Relaxed structures from a DFT study of a free-standing (0001) film of 4 cation layers cut from hexagonal (P-3m1) La2O3; indexed on a 3.9 × 3.9 × 6.1 Å cell, bare

They can include metastable forms, forms that only their symmetry keeps from distorting, and reference structures, such as a clean host or a free molecule. Many lattices were held, and may come from another functional. Learned potentials proposed many of the starting structures, and made any amorphous part.

A film (4 La and 6 O atoms), relaxed in r2SCAN+rVV10:
10
Lattice="3.9274 0 0 1.9637 3.4013 0 0 0 24.3" pbc="T T F"
O 1.998 1.139 7.007
La 3.962 2.273 7.612
O 0.035 0.005 9.119
La 1.998 1.138 10.6
O 3.963 2.272 11.259
O 1.999 1.137 13.041
La 3.963 2.271 13.7
O 0.036 0.003 15.181
La 1.999 1.136 16.688
O 3.964 2.27 17.293
